Relaxed point defects in Ca3MnN3 (Cmcm)

Each is one defect in a periodic cell, named by the atoms that it adds and removes. Nearby atoms may have rearranged, and its site needn't be the most stable one. Unless it was free, the lattice is the bulk crystal's, which may come from another functional.

One interstitial He atom (Ca24HeMn8N24), relaxed in r2SCAN with the lattice free:
57
Lattice="-8.3514 -0.0152 -5.0142 16.7029 0 0 0 -10.2128 -0.0308" pbc="T T T"
Ca 0.008 -9.12 -3.787
Ca 8.343 -9.12 -3.787
N -5.779 -8.944 -3.779
N -2.573 -8.944 -3.779
N 2.56 -8.884 -3.767
N 5.791 -8.884 -3.767
Mn -4.176 -8.19 -3.764
N -4.176 -6.407 -3.774
N 4.176 -6.362 -3.758
Ca -1.775 -6.303 -3.776
Ca 1.769 -6.298 -3.771
Ca 6.583 -6.298 -3.771
Ca 10.127 -6.303 -3.776
Ca -4.176 -4.026 -3.783
Ca 4.176 -4.008 -3.782
N -1.599 -3.843 -3.781
N 1.603 -3.827 -3.776
N 6.749 -3.827 -3.776
N 9.95 -3.843 -3.781
Mn -0.002 -3.08 -3.775
Mn 8.353 -3.08 -3.775
N 0.001 -1.294 -3.766
N 8.35 -1.294 -3.766
Ca -5.952 -1.2 -3.766
Ca -2.399 -1.2 -3.766
Ca 2.379 -1.211 -3.758
Ca 5.973 -1.211 -3.758
Mn 4.176 -8.133 -3.735
Ca 2.399 -9.028 -1.279
Ca 5.952 -9.028 -1.279
Ca 10.73 -9.017 -1.287
Ca 14.324 -9.017 -1.287
N -0.001 -8.934 -1.279
N 8.352 -8.934 -1.279
Mn 0.002 -7.148 -1.27
Mn 8.35 -7.148 -1.27
N -1.603 -6.401 -1.269
N 1.599 -6.385 -1.264
N 6.753 -6.385 -1.264
N 9.954 -6.401 -1.269
Ca 4.176 -6.202 -1.262
Ca 12.527 -6.22 -1.263
Ca -1.769 -3.93 -1.274
Ca 1.775 -3.925 -1.269
Ca 6.576 -3.925 -1.269
Ca 10.12 -3.93 -1.274
N 12.527 -3.866 -1.287
N 4.176 -3.821 -1.271
Mn 12.527 -2.095 -1.31
Mn 4.176 -2.038 -1.281
N 2.573 -1.284 -1.266
N 5.779 -1.284 -1.266
N 10.912 -1.344 -1.278
N 14.143 -1.344 -1.278
Ca -0.008 -1.108 -1.258
Ca 8.36 -1.108 -1.258
He 12.527 0 0
